Relaxed structures from a DFT study of the reaction N-H* + Sn(NMe2)4 → N-Sn(NMe2)3* + HNMe2 (first ligand exchange) on α-cristobalite SiO2(101) with 4.9 NH2 per nm²

They can include metastable forms and reference structures, such as a clean host or a free molecule. Learned potentials proposed many of the starting structures, and made any amorphous part.

A slab (C8H48N12O56Si32Sn), relaxed in r2SCAN+rVV10 with the first 40 atoms held:
157
Lattice="12.8567 0 0 -2.0524 12.6918 0 0 0 27.5" pbc="T T F"
H 7.08 2.814 6
H 3.353 5.987 6
H -0.375 9.16 6
H 8.755 12.333 6
H 1.73 0.184 6.474
H 10.859 3.357 6.474
H 7.132 6.53 6.474
H 3.405 9.703 6.474
O 5.86 1.102 7.332
O 2.133 4.275 7.332
O 11.262 7.448 7.332
O 7.535 10.621 7.332
Si 6.589 2.542 7.355
Si 2.862 5.715 7.355
Si -0.866 8.888 7.355
Si 8.264 12.061 7.355
Si 2.254 0.295 7.843
O 9.267 0.518 7.773
Si 11.383 3.467 7.843
O 5.539 3.691 7.773
Si 7.656 6.64 7.843
O 1.812 6.864 7.773
Si 3.929 9.813 7.843
O 10.941 10.037 7.773
O 0 2.816 7.898
O 9.129 5.989 7.898
O 5.402 9.162 7.898
O 1.675 12.335 7.898
Si 5.232 0.017 8.345
O 2.383 1.84 8.29
Si 1.505 3.19 8.345
O 11.512 5.013 8.29
Si 10.634 6.363 8.345
O 7.785 8.186 8.29
Si 6.907 9.536 8.345
O 4.058 11.358 8.29
O 7.806 2.577 8.414
O 4.078 5.75 8.414
O 0.351 8.923 8.414
O 9.481 12.096 8.414
Si 1.65 8.066 8.847
Si 9.104 1.719 8.852
O 10.408 2.673 8.866
Si 5.376 4.892 8.852
O 6.681 5.845 8.865
O 2.953 9.021 8.865
Si 10.779 11.239 8.851
O -0.774 12.193 8.865
O 5.249 0.646 9.829
O 1.538 3.828 9.824
O 10.662 6.998 9.826
O 6.94 10.178 9.821
O 1.457 7.489 10.342
O 8.902 1.154 10.354
O 5.171 4.327 10.352
O 10.583 10.677 10.354
Si 4.653 0.431 11.309
O 0.167 2.17 11.328
Si 0.929 3.597 11.294
O 9.269 5.351 11.325
Si 10.052 6.767 11.296
O 5.536 8.534 11.308
Si 6.325 9.948 11.289
O 1.813 11.711 11.365
O -0.112 4.784 11.629
O 9.03 7.97 11.636
O 5.305 11.151 11.63
O 3.641 1.642 11.651
Si 9.462 1.328 11.863
Si 5.732 4.506 11.859
Si 2.005 7.667 11.851
Si -1.718 10.849 11.864
O 10.937 0.69 11.994
O 7.199 3.852 11.994
O 3.478 7.026 12.014
O -0.247 10.207 12.011
O 9.565 2.882 12.301
O 5.852 6.063 12.284
O 2.117 9.218 12.289
O -1.613 12.399 12.314
O 5.863 0.461 12.379
Si 12.458 1.092 12.395
O 2.124 3.636 12.382
Si 8.721 4.262 12.39
O 11.244 6.783 12.385
Si 5.007 7.441 12.379
O 7.521 9.964 12.375
Si 1.279 10.6 12.418
Si 3.432 2.77 12.802
Si -0.306 5.907 12.788
O 0.992 6.882 12.841
Si 8.829 9.099 12.787
Si 5.11 12.273 12.789
O 8.47 0.537 12.873
O 4.73 3.739 12.879
O 10.131 10.062 12.863
N 8.939 4.923 13.948
N 5.265 8.109 13.93
N -0.181 1.761 13.953
N 1.528 11.191 13.994
H -0.337 2.761 14.067
H 8.783 5.92 14.074
H 5.08 9.101 14.065
H 1.3 12.161 14.187
N 3.178 2.046 14.324
N -0.507 5.181 14.314
N 8.588 8.357 14.306
N 4.857 11.512 14.297
H 7.609 8.237 14.548
H 3.875 11.382 14.527
H 2.203 1.919 14.578
H 11.381 5.047 14.583
H 12.284 1.263 14.739
H 8.575 4.412 14.739
H 2.542 5.427 14.657
H 4.955 7.585 14.735
H -0.997 9.6 14.71
H -0.284 7.99 14.775
H 1.28 10.581 14.773
H 2.644 7.17 14.868
H 3.729 2.353 15.11
H 0.047 5.559 15.083
H 9.115 8.705 15.092
H 5.375 11.843 15.095
C 2.658 6.22 15.406
C -0.655 8.811 15.387
H 3.65 6.091 15.875
H 11.322 8.451 15.948
N 0.406 9.323 16.251
N 1.575 6.166 16.381
H -0.372 11.269 16.378
H 1.432 4.08 16.463
H 4.39 9.276 16.459
H 2.969 10.322 16.593
C -0.072 10.451 17.046
C 1.621 4.924 17.14
C 3.702 9.757 17.173
Sn 1.336 7.915 17.42
H 2.599 4.751 17.618
H -0.947 10.204 17.671
H 0.719 10.824 17.702
H 4.295 10.472 17.761
H 0.861 4.916 17.922
H 11.769 6.269 17.972
H 4.645 7.4 18.115
N 3.041 8.816 18.057
H 11.054 7.682 18.769
C 3.984 7.983 18.779
C -1.046 6.886 18.874
N 0.295 7.397 19.09
H 3.459 7.281 19.432
H 4.631 8.605 19.412
H 11.501 6.256 19.719
H -0.343 9.093 20.227
C 0.372 8.254 20.257
H 1.374 8.673 20.359
H 0.152 7.673 21.163

A slab (C8H48N12O56Si32Sn), relaxed in r2SCAN+rVV10 with the first 40 atoms held:
157
Lattice="12.8567 0 0 -2.0524 12.6918 0 0 0 27.5" pbc="T T F"
H 7.08 2.814 6
H 3.353 5.987 6
H -0.375 9.16 6
H 8.755 12.333 6
H 1.73 0.184 6.474
H 10.859 3.357 6.474
H 7.132 6.53 6.474
H 3.405 9.703 6.474
O 5.86 1.102 7.332
O 2.133 4.275 7.332
O 11.262 7.448 7.332
O 7.535 10.621 7.332
Si 6.589 2.542 7.355
Si 2.862 5.715 7.355
Si -0.866 8.888 7.355
Si 8.264 12.061 7.355
Si 2.254 0.295 7.843
O 9.267 0.518 7.773
Si 11.383 3.467 7.843
O 5.539 3.691 7.773
Si 7.656 6.64 7.843
O 1.812 6.864 7.773
Si 3.929 9.813 7.843
O 10.941 10.037 7.773
O 0 2.816 7.898
O 9.129 5.989 7.898
O 5.402 9.162 7.898
O 1.675 12.335 7.898
Si 5.232 0.017 8.345
O 2.383 1.84 8.29
Si 1.505 3.19 8.345
O 11.512 5.013 8.29
Si 10.634 6.363 8.345
O 7.785 8.186 8.29
Si 6.907 9.536 8.345
O 4.058 11.358 8.29
O 7.806 2.577 8.414
O 4.078 5.75 8.414
O 0.351 8.923 8.414
O 9.481 12.096 8.414
Si 1.65 8.066 8.847
Si 9.103 1.719 8.852
O 10.408 2.673 8.865
Si 5.376 4.892 8.852
O 6.681 5.845 8.865
O 2.953 9.021 8.865
Si 10.779 11.239 8.851
O -0.774 12.193 8.865
O 5.25 0.646 9.829
O 1.538 3.827 9.824
O 10.663 6.998 9.825
O 6.94 10.176 9.822
O 1.455 7.488 10.341
O 8.902 1.154 10.354
O 5.17 4.328 10.353
O 10.584 10.676 10.354
Si 4.654 0.429 11.309
O 0.168 2.169 11.328
Si 0.93 3.596 11.294
O 9.271 5.35 11.324
Si 10.053 6.766 11.296
O 5.537 8.531 11.309
Si 6.326 9.945 11.29
O 1.814 11.709 11.362
O -0.109 4.784 11.629
O 9.031 7.969 11.636
O 5.306 11.148 11.632
O 3.64 1.639 11.652
Si 9.462 1.327 11.862
Si 5.732 4.505 11.86
Si 2.005 7.665 11.85
Si -1.717 10.848 11.864
O 10.938 0.689 11.992
O 7.2 3.852 11.991
O 3.478 7.022 12.01
O -0.246 10.206 12.012
O 9.565 2.88 12.302
O 5.851 6.061 12.29
O 2.119 9.216 12.288
O -1.613 12.398 12.315
O 5.864 0.459 12.38
Si 12.459 1.091 12.395
O 2.126 3.635 12.382
Si 8.721 4.261 12.389
O 11.245 6.783 12.385
Si 5.005 7.44 12.381
O 7.521 9.961 12.377
Si 1.282 10.598 12.417
Si 3.432 2.767 12.802
Si -0.305 5.907 12.788
O 0.993 6.882 12.841
Si 8.83 9.097 12.788
Si 5.111 12.272 12.79
O 8.472 0.534 12.872
O 4.732 3.735 12.878
O 10.133 10.06 12.863
N 8.939 4.922 13.948
N 5.256 8.111 13.932
N -0.181 1.76 13.952
N 1.534 11.189 13.993
H -0.343 2.758 14.068
H 8.773 5.918 14.073
H 5.065 9.101 14.064
H 1.299 12.157 14.189
N 3.178 2.043 14.325
N -0.51 5.18 14.313
N 8.588 8.357 14.307
N 4.857 11.514 14.299
H 3.875 11.397 14.536
H 2.204 1.919 14.58
H 11.377 5.049 14.581
H 2.539 5.395 14.643
H 7.611 8.25 14.562
H 12.287 1.258 14.738
H 8.575 4.409 14.737
H 4.945 7.586 14.735
H -0.982 9.624 14.739
H -0.301 7.999 14.78
H 1.296 10.574 14.771
H 2.653 7.137 14.858
H 3.732 2.347 15.109
H 0.048 5.55 15.083
H 9.137 8.677 15.089
H 5.39 11.831 15.094
C 2.663 6.185 15.393
C -0.644 8.823 15.405
H 3.654 6.048 15.861
H 11.335 8.479 15.979
N 0.44 9.309 16.254
H 1.429 4.05 16.446
N 1.579 6.135 16.369
H -0.292 11.272 16.396
H 3.035 10.221 16.539
H 4.495 9.22 16.558
C 1.623 4.891 17.125
C -0.001 10.446 17.058
C 3.741 9.708 17.196
Sn 1.351 7.881 17.416
H 2.602 4.713 17.6
H -0.872 10.217 17.694
H 0.808 10.799 17.703
H 4.266 10.469 17.791
H 0.866 4.883 17.909
H 11.8 6.212 17.971
N 3.048 8.781 18.068
H 4.679 7.414 18.275
H 11.058 7.577 18.823
C -1.013 6.805 18.888
C 3.956 7.991 18.876
N 0.313 7.361 19.084
H 3.403 7.288 19.505
H 4.539 8.643 19.542
H 11.578 6.144 19.724
H -0.367 9.022 20.244
C 0.383 8.213 20.255
H 1.369 8.672 20.337
H 0.207 7.621 21.163

A slab (C8H48N12O56Si32Sn), relaxed in r2SCAN+rVV10 with the first 40 atoms held:
157
Lattice="12.8567 0 0 -2.0524 12.6918 0 0 0 27.5" pbc="T T F"
H 7.08 2.814 6
H 3.353 5.987 6
H -0.375 9.16 6
H 8.755 12.333 6
H 1.73 0.184 6.474
H 10.859 3.357 6.474
H 7.132 6.53 6.474
H 3.405 9.703 6.474
O 5.86 1.102 7.332
O 2.133 4.275 7.332
O 11.262 7.448 7.332
O 7.535 10.621 7.332
Si 6.589 2.542 7.355
Si 2.862 5.715 7.355
Si -0.866 8.888 7.355
Si 8.264 12.061 7.355
Si 2.254 0.295 7.843
O 9.267 0.518 7.773
Si 11.383 3.467 7.843
O 5.539 3.691 7.773
Si 7.656 6.64 7.843
O 1.812 6.864 7.773
Si 3.929 9.813 7.843
O 10.941 10.037 7.773
O 0 2.816 7.898
O 9.129 5.989 7.898
O 5.402 9.162 7.898
O 1.675 12.335 7.898
Si 5.232 0.017 8.345
O 2.383 1.84 8.29
Si 1.505 3.19 8.345
O 11.512 5.013 8.29
Si 10.634 6.363 8.345
O 7.785 8.186 8.29
Si 6.907 9.536 8.345
O 4.058 11.358 8.29
O 7.806 2.577 8.414
O 4.078 5.75 8.414
O 0.351 8.923 8.414
O 9.481 12.096 8.414
Si 1.65 8.067 8.848
Si 9.102 1.719 8.851
O 10.408 2.672 8.866
Si 5.376 4.892 8.851
O 6.681 5.845 8.866
O 2.954 9.02 8.865
Si 10.778 11.238 8.851
O -0.774 12.192 8.866
O 5.277 0.657 9.821
O 1.53 3.816 9.832
O 10.667 6.995 9.827
O 6.94 10.167 9.826
O 8.892 1.152 10.35
O 1.45 7.501 10.346
O 5.17 4.327 10.352
O 10.573 10.668 10.35
Si 4.669 0.409 11.289
O 0.152 2.166 11.341
Si 0.934 3.583 11.309
O 9.302 5.332 11.33
Si 10.066 6.758 11.301
O 5.578 8.507 11.339
Si 6.345 9.931 11.302
O 1.844 11.679 11.299
O 3.641 1.606 11.629
O 9.034 7.95 11.648
O 5.315 11.124 11.648
O -0.081 4.781 11.675
Si 2.02 7.67 11.849
Si 9.46 1.309 11.856
Si 5.74 4.485 11.857
Si -1.711 10.826 11.855
O 10.934 0.661 11.962
O 7.215 3.842 11.967
O 3.491 7.023 11.975
O -0.234 10.189 11.965
O 9.576 2.86 12.307
O 5.847 6.033 12.315
O 2.127 9.22 12.305
O -1.605 12.379 12.303
O 5.859 0.43 12.381
Si 12.45 1.06 12.382
O 2.135 3.595 12.393
Si 8.733 4.243 12.384
O 11.262 6.793 12.387
Si 5.01 7.419 12.395
O 7.548 9.963 12.381
Si 1.283 10.603 12.374
Si 3.446 2.727 12.788
Si -0.29 5.93 12.811
O 1.026 6.876 12.848
Si 8.846 9.084 12.799
Si 5.112 12.254 12.799
O 8.472 0.52 12.868
O 4.751 3.686 12.864
O 10.161 10.031 12.867
N 8.934 4.902 13.946
N 1.489 11.294 13.92
N -0.212 1.699 13.959
N 5.213 8.075 13.959
H 1.309 12.291 14.021
H 12.324 2.65 14.102
H 8.756 5.896 14.065
H 5.018 9.065 14.087
N 3.2 1.979 14.3
N 8.595 8.351 14.318
N 4.855 11.521 14.316
N -0.579 5.337 14.371
H 0.027 8.573 14.493
H 2.236 1.913 14.605
H 11.332 5.025 14.561
H 7.621 8.242 14.582
H 3.882 11.427 14.587
H 12.342 1.123 14.732
H 8.559 4.392 14.733
H 4.859 7.549 14.745
H 1.12 10.796 14.716
H 0.129 4.885 14.944
H 2.961 4.959 14.948
H 2.129 6.511 15.041
H 3.825 2.184 15.063
H 9.158 8.648 15.1
H 5.436 11.783 15.096
H 11.423 7.869 15.168
C -0.643 8.592 15.367
H -1.094 9.596 15.415
C 2.562 5.71 15.643
H 1.921 9.161 16.082
H 3.418 6.121 16.209
H 9.77 6.326 16.218
H 10.715 3.979 16.352
N 1.553 5.114 16.508
N 0.035 8.297 16.613
H 2.471 3.247 16.742
C 1.142 9.197 16.864
H 0.779 10.235 16.918
C 10.07 6.426 17.273
C 2.117 4.081 17.36
C 11.015 4.216 17.387
Sn 0.216 6.422 17.375
H 10.263 7.483 17.47
H 11.915 3.64 17.61
N 11.229 5.628 17.615
H 1.615 8.972 17.822
H 9.212 6.122 17.89
H 10.215 3.845 18.043
H 2.972 4.429 17.961
H 1.37 3.693 18.054
H 2.931 6.579 18.686
N 0.916 6.586 19.275
C 2.306 6.885 19.529
H 2.493 7.958 19.709
H -0.996 6.81 20.092
C 0.038 7.081 20.313
H 2.665 6.348 20.419
H 0.091 8.176 20.436
H 0.301 6.634 21.282

A slab (C8H48N12O56Si32Sn), relaxed in r2SCAN+rVV10 with the first 40 atoms held:
157
Lattice="12.8567 0 0 -2.0524 12.6918 0 0 0 27.5" pbc="T T F"
H 7.08 2.814 6
H 3.353 5.987 6
H -0.375 9.16 6
H 8.755 12.333 6
H 1.73 0.184 6.474
H 10.859 3.357 6.474
H 7.132 6.53 6.474
H 3.405 9.703 6.474
O 5.86 1.102 7.332
O 2.133 4.275 7.332
O 11.262 7.448 7.332
O 7.535 10.621 7.332
Si 6.589 2.542 7.355
Si 2.862 5.715 7.355
Si -0.866 8.888 7.355
Si 8.264 12.061 7.355
Si 2.254 0.294 7.843
O 9.266 0.518 7.774
Si 11.383 3.467 7.843
O 5.539 3.691 7.774
Si 7.656 6.64 7.843
O 1.812 6.864 7.774
Si 3.929 9.813 7.843
O 10.942 10.037 7.774
O 0 2.816 7.898
O 9.129 5.989 7.898
O 5.402 9.162 7.898
O 1.675 12.335 7.898
Si 5.232 0.017 8.345
O 2.383 1.84 8.29
Si 1.505 3.19 8.345
O 11.512 5.013 8.29
Si 10.634 6.363 8.345
O 7.785 8.186 8.29
Si 6.907 9.536 8.345
O 4.058 11.358 8.29
O 7.806 2.577 8.414
O 4.078 5.75 8.414
O 0.351 8.923 8.414
O 9.48 12.096 8.414
Si 5.375 4.893 8.85
Si 9.104 1.72 8.852
O 10.41 2.672 8.866
O 6.682 5.845 8.866
Si 1.648 8.064 8.854
O 2.954 9.018 8.866
Si 10.778 11.238 8.852
O -0.774 12.192 8.866
O 5.259 0.651 9.827
O 1.535 3.83 9.822
O 10.666 6.997 9.826
O 6.952 10.171 9.823
O 5.161 4.329 10.348
O 8.899 1.162 10.355
O 1.446 7.498 10.356
O 10.579 10.669 10.352
Si 4.672 0.389 11.302
O 0.199 2.149 11.332
Si 0.954 3.579 11.301
O 9.343 5.299 11.328
Si 10.08 6.738 11.302
O 5.592 8.472 11.295
Si 6.348 9.904 11.289
O 1.864 11.65 11.319
O 5.302 11.082 11.636
O 3.621 1.556 11.678
O -0.088 4.757 11.666
O 9.036 7.916 11.667
Si 5.742 4.475 11.849
Si 9.469 1.309 11.862
O 7.22 3.842 11.941
Si 2.015 7.649 11.864
Si -1.714 10.825 11.861
O 10.952 0.685 11.963
O 3.492 7.014 11.977
O -0.237 10.189 11.983
O 5.837 6.018 12.331
O 2.115 9.195 12.328
O -1.611 12.373 12.32
O 5.881 0.414 12.377
Si 12.47 1.072 12.388
O 9.548 2.847 12.357
O 2.169 3.618 12.363
Si 8.726 4.249 12.402
O 11.285 6.78 12.379
Si 5.014 7.414 12.379
O 7.541 9.932 12.377
Si 1.285 10.584 12.392
O 8.498 0.464 12.85
Si 3.447 2.715 12.804
O 4.77 3.653 12.85
Si -0.28 5.898 12.805
Si 8.845 9.065 12.802
Si 5.124 12.219 12.783
O 1.037 6.842 12.876
O 10.154 10.02 12.862
N -0.182 1.732 13.95
N 8.865 4.946 13.949
N 5.231 8.12 13.919
N 1.502 11.259 13.946
H 8.798 5.961 14
H 5.071 9.121 14.009
H -0.357 2.726 14.076
H 1.353 12.257 14.07
N 3.215 2.026 14.346
N -0.541 5.172 14.329
N 8.598 8.349 14.33
N 4.876 11.475 14.3
H 2.237 1.825 14.54
H 7.791 2.215 14.484
H 11.338 5.058 14.582
H 7.625 8.232 14.592
H 3.903 11.398 14.579
H 12.308 1.215 14.736
H 6.082 2.604 14.694
H 8.31 4.545 14.708
H 4.847 7.644 14.722
H 1.134 10.755 14.739
H 3.351 5.182 14.775
H 5.099 5.32 14.971
H 3.621 2.561 15.116
H -0.004 5.508 15.114
H 9.157 8.658 15.109
H 5.46 11.75 15.073
C 6.997 2.343 15.228
C 4.154 5.272 15.519
H 6.852 1.362 15.708
H 9.434 3.019 16.102
H 4 6.225 16.055
N 7.372 3.394 16.171
N 4.142 4.129 16.424
H 2.063 3.882 16.483
C 8.626 3.063 16.843
H 7.873 6.072 16.807
C 2.895 4.078 17.174
H 6.637 7.295 17.157
H 8.596 2.089 17.358
Sn 5.886 3.918 17.479
H 4.31 1.391 17.586
H 8.882 3.83 17.578
C 7.314 6.552 17.613
H 2.672 5.021 17.699
H 2.919 3.279 17.916
H 8.03 7.105 18.237
H 5.721 0.555 18.253
N 6.615 5.564 18.416
C 4.923 1.28 18.484
N 5.436 2.564 18.926
H 5.06 6.889 19.05
H 4.294 0.831 19.264
C 5.796 6.171 19.448
H 7.157 1.736 19.885
H 5.251 5.406 20.006
C 6.324 2.435 20.066
H 6.427 6.716 20.161
H 6.751 3.403 20.333
H 5.769 2.059 20.936

A slab (H24N8O56Si32), relaxed in r2SCAN+rVV10 with the first 40 atoms held:
120
Lattice="12.8567 0 0 -2.0524 12.6918 0 0 0 27.5" pbc="T T F"
H 7.08 2.814 6
H 3.353 5.987 6
H -0.375 9.16 6
H 8.755 12.333 6
H 1.73 0.184 6.474
H 10.859 3.357 6.474
H 7.132 6.53 6.474
H 3.405 9.703 6.474
O 5.86 1.102 7.332
O 2.133 4.275 7.332
O 11.262 7.448 7.332
O 7.535 10.621 7.332
Si 6.589 2.542 7.355
Si 2.862 5.715 7.355
Si -0.866 8.888 7.355
Si 8.264 12.061 7.355
Si 2.254 0.294 7.843
O 9.266 0.518 7.774
Si 11.383 3.467 7.843
O 5.539 3.691 7.774
Si 7.656 6.64 7.843
O 1.812 6.864 7.774
Si 3.929 9.813 7.843
O 10.942 10.037 7.774
O 0 2.816 7.898
O 9.129 5.989 7.898
O 5.402 9.162 7.898
O 1.675 12.335 7.898
Si 5.232 0.017 8.345
O 2.383 1.84 8.29
Si 1.505 3.19 8.345
O 11.512 5.013 8.29
Si 10.634 6.363 8.345
O 7.785 8.186 8.29
Si 6.907 9.536 8.345
O 4.058 11.358 8.29
O 7.806 2.577 8.414
O 4.078 5.75 8.414
O 0.351 8.923 8.414
O 9.48 12.096 8.414
Si 9.103 1.719 8.852
O 10.408 2.673 8.866
Si 5.376 4.892 8.852
O 6.681 5.846 8.865
Si 1.648 8.065 8.852
O 2.954 9.018 8.865
Si 10.778 11.238 8.852
O -0.774 12.192 8.866
O 5.267 0.655 9.824
O 1.54 3.827 9.824
O 10.666 7 9.824
O 6.94 10.173 9.824
O 8.9 1.154 10.352
O 5.172 4.327 10.353
O 1.444 7.502 10.354
O 10.573 10.673 10.352
Si 4.662 0.424 11.296
O 0.154 2.182 11.328
Si 0.935 3.599 11.297
O 9.286 5.353 11.33
Si 10.064 6.771 11.298
O 5.559 8.526 11.33
Si 6.337 9.944 11.297
O 1.834 11.697 11.326
O 3.639 1.625 11.638
O -0.085 4.802 11.636
O 9.042 7.972 11.641
O 5.315 11.145 11.639
Si 9.463 1.326 11.859
Si 5.736 4.498 11.86
Si 2.009 7.673 11.861
Si -1.718 10.846 11.858
O 10.937 0.683 11.984
O 7.21 3.855 11.984
O 3.483 7.031 11.984
O -0.245 10.202 11.982
O 9.574 2.879 12.298
O 5.846 6.052 12.299
O 2.118 9.226 12.303
O -1.608 12.4 12.296
O 5.859 0.448 12.382
Si 12.457 1.089 12.386
O 2.131 3.619 12.382
Si 8.731 4.26 12.388
O 11.262 6.794 12.382
Si 5.004 7.433 12.388
O 7.536 9.969 12.381
Si 1.275 10.608 12.386
Si 3.438 2.751 12.793
Si -0.288 5.925 12.793
Si 8.841 9.1 12.794
Si 5.113 12.271 12.794
O 8.47 0.539 12.871
O 4.744 3.71 12.871
O 1.017 6.884 12.873
O 10.147 10.06 12.871
N -0.183 1.746 13.949
N 8.947 4.916 13.95
N 5.222 8.089 13.95
N 1.486 11.271 13.946
H -0.371 2.738 14.072
H 8.764 5.908 14.077
H 5.029 9.079 14.079
H 1.307 12.266 14.063
N 3.187 2.006 14.307
N -0.541 5.178 14.306
N 8.593 8.357 14.31
N 4.861 11.529 14.309
H 2.213 1.907 14.573
H 11.342 5.081 14.573
H 7.618 8.252 14.57
H 3.888 11.431 14.578
H 12.307 1.227 14.734
H 8.585 4.396 14.736
H 4.87 7.563 14.736
H 1.108 10.761 14.732
H 3.757 2.289 15.088
H 0.033 5.449 15.087
H 9.15 8.665 15.091
H 5.433 11.813 15.088

A slab (C6H41N11O56Si32Sn), relaxed in r2SCAN+rVV10 with the first 40 atoms held:
147
Lattice="12.8567 0 0 -2.0524 12.6918 0 0 0 27.5" pbc="T T F"
H 7.08 2.814 6
H 3.353 5.987 6
H -0.375 9.16 6
H 8.755 12.333 6
H 1.73 0.184 6.474
H 10.859 3.357 6.474
H 7.132 6.53 6.474
H 3.405 9.703 6.474
O 5.86 1.102 7.332
O 2.133 4.275 7.332
O 11.262 7.448 7.332
O 7.535 10.621 7.332
Si 6.589 2.542 7.355
Si 2.862 5.715 7.355
Si -0.866 8.888 7.355
Si 8.264 12.061 7.355
Si 2.254 0.295 7.843
O 9.267 0.518 7.773
Si 11.383 3.467 7.843
O 5.539 3.691 7.773
Si 7.656 6.64 7.843
O 1.812 6.864 7.773
Si 3.929 9.813 7.843
O 10.941 10.037 7.773
O 0 2.816 7.898
O 9.129 5.989 7.898
O 5.402 9.162 7.898
O 1.675 12.335 7.898
Si 5.232 0.017 8.345
O 2.383 1.84 8.29
Si 1.505 3.19 8.345
O 11.512 5.013 8.29
Si 10.634 6.363 8.345
O 7.785 8.186 8.29
Si 6.907 9.536 8.345
O 4.058 11.358 8.29
O 7.806 2.577 8.414
O 4.078 5.75 8.414
O 0.351 8.923 8.414
O 9.481 12.096 8.414
Si 9.104 1.72 8.852
O 10.408 2.674 8.866
Si 5.376 4.892 8.852
O 6.681 5.846 8.866
Si 1.649 8.066 8.853
O 2.953 9.019 8.865
Si 10.779 11.238 8.852
O -0.774 12.192 8.865
O 5.267 0.649 9.825
O 1.542 3.822 9.826
O 10.653 7.008 9.819
O 6.935 10.187 9.816
O 8.904 1.158 10.354
O 5.177 4.326 10.353
O 1.447 7.51 10.358
O 10.58 10.676 10.356
Si 4.649 0.434 11.294
O 0.138 2.197 11.341
Si 0.929 3.608 11.298
O 9.285 5.37 11.35
Si 10.056 6.792 11.296
O 5.548 8.542 11.312
Si 6.321 9.964 11.284
O 1.805 11.715 11.339
O 3.637 1.65 11.611
O -0.084 4.822 11.619
O 9.027 7.989 11.637
O 5.294 11.163 11.623
Si 9.455 1.334 11.866
Si 5.731 4.509 11.864
Si 2.001 7.693 11.867
Si -1.731 10.857 11.869
O 10.927 0.693 12.011
O 7.206 3.872 12.007
O 3.477 7.057 12.006
O -0.261 10.21 12.022
O 9.567 2.889 12.299
O 5.836 6.065 12.288
O 2.105 9.244 12.311
O -1.616 12.412 12.298
O 5.841 0.459 12.385
Si 12.45 1.1 12.4
O 2.121 3.625 12.39
Si 8.729 4.272 12.401
O 11.271 6.834 12.358
Si 5.008 7.454 12.383
O 7.52 9.998 12.365
Si 1.262 10.626 12.407
Si 3.434 2.755 12.785
Si -0.299 5.937 12.784
Si 8.816 9.119 12.787
Si 5.097 12.28 12.789
O 8.452 0.551 12.87
O 4.732 3.724 12.874
O 1.007 6.904 12.88
O 10.119 10.08 12.875
N 5.27 8.112 13.935
N -0.173 1.752 13.963
N 8.965 4.915 13.968
N 1.496 11.287 13.963
H -0.328 2.748 14.089
H 8.797 5.91 14.102
H 5.086 9.104 14.069
H 1.334 12.284 14.081
N 3.19 1.977 14.283
N -0.553 5.199 14.292
H 3.048 5.804 14.286
N 8.543 8.364 14.294
N 4.853 11.518 14.296
H 11.324 4.916 14.384
H 7.554 8.216 14.484
H 3.877 11.393 14.547
H 2.218 1.859 14.551
H 11.241 8.283 14.642
H 4.924 7.593 14.729
H 12.317 1.243 14.755
H 8.599 4.396 14.753
H 1.136 10.782 14.76
H 0.069 8.717 14.912
H 3.763 2.233 15.072
H 2.595 8.162 15.138
H 9.003 8.75 15.105
H 5.394 11.83 15.087
H 2.613 4.456 15.336
C 2.971 5.488 15.336
C -0.902 8.619 15.407
H -1.215 9.62 15.736
H 3.985 5.484 15.766
Sn 0.119 5.969 16.074
N 2.1 6.332 16.133
C 2.52 7.72 16.146
H 11.248 3.177 16.399
H 9.973 7.211 16.635
N -0.796 7.727 16.556
H 3.512 7.803 16.616
H 1.825 8.32 16.737
H 0.834 2.835 16.962
H 10.447 4.621 17.05
C 11.237 3.889 17.243
C 10.793 7.605 17.259
N -0.348 4.554 17.463
H 10.478 8.592 17.623
C 0.708 3.598 17.752
H 1.66 4.116 17.882
H 10.951 3.325 18.14
H 10.908 6.953 18.128
H 0.484 3.064 18.684
